Relaxed surfaces of NaZnSb (P63/mmc)

Miller indices refer to the conventional cell with roughly a = 4.4 Å, c = 8.9 Å. A slab's termination, or an adsorbate's site, needn't be the most stable one. Unless it was free, the lattice is the bulk crystal's, which may come from another functional.

A (0001) slab (8 Na, 8 Sb and 8 Zn atoms), relaxed in r2SCAN+rVV10:
24
Lattice="4.4616 0 0 0 7.7278 0 0 0 32.343" pbc="T T F"
Na 0 7.626 7.77
Sb 2.231 1.279 9.458
Zn 0 2.604 9.532
Sb 0 5.152 9.592
Zn 2.231 6.414 9.798
Na 2.231 3.832 11.727
Na 0 0.018 11.766
Zn 0 5.149 13.946
Zn 2.231 1.282 13.994
Sb 0 2.572 13.957
Sb 2.231 6.438 13.967
Na 2.231 3.879 16.167
Na 0 7.713 16.176
Zn 0 2.582 18.349
Sb 2.231 1.292 18.386
Sb 0 5.154 18.376
Zn 2.231 6.443 18.397
Na 0 0.032 20.616
Na 2.231 3.846 20.577
Zn 0 5.177 22.545
Zn 2.231 1.26 22.811
Sb 2.231 6.44 22.751
Sb 0 2.585 22.885
Na 2.231 3.966 24.573

A (0001) slab (12 Na, 12 Sb and 12 Zn atoms), relaxed in r2SCAN+rVV10 with the first 14 atoms held:
36
Lattice="4.4616 0 0 0 7.7278 0 0 0 41.1045" pbc="T T F"
Na 0 0 16.171
Na 2.231 3.864 16.171
Sb 2.231 1.288 18.362
Zn 0 2.576 18.362
Sb 0 5.152 18.362
Zn 2.231 6.44 18.362
Na 0 0 20.552
Na 2.231 3.864 20.552
Zn 2.231 1.288 22.743
Sb 0 2.576 22.743
Zn 0 5.152 22.743
Sb 2.231 6.44 22.743
Na 0 0 24.933
Na 2.231 3.864 24.933
Na 0 7.626 7.77
Sb 2.231 1.279 9.458
Zn 0 2.604 9.532
Sb 0 5.152 9.592
Zn 2.231 6.414 9.798
Na 2.231 3.832 11.727
Na 0 0.018 11.766
Zn 0 5.149 13.946
Zn 2.231 1.282 13.994
Sb 0 2.572 13.957
Sb 2.231 6.438 13.967
Sb 2.231 1.292 27.148
Zn 0 2.582 27.111
Sb 0 5.154 27.137
Zn 2.231 6.443 27.159
Na 2.231 3.846 29.339
Na 0 0.032 29.378
Zn 0 5.177 31.306
Sb 2.231 6.44 31.513
Zn 2.231 1.26 31.573
Sb 0 2.585 31.647
Na 2.231 3.966 33.335
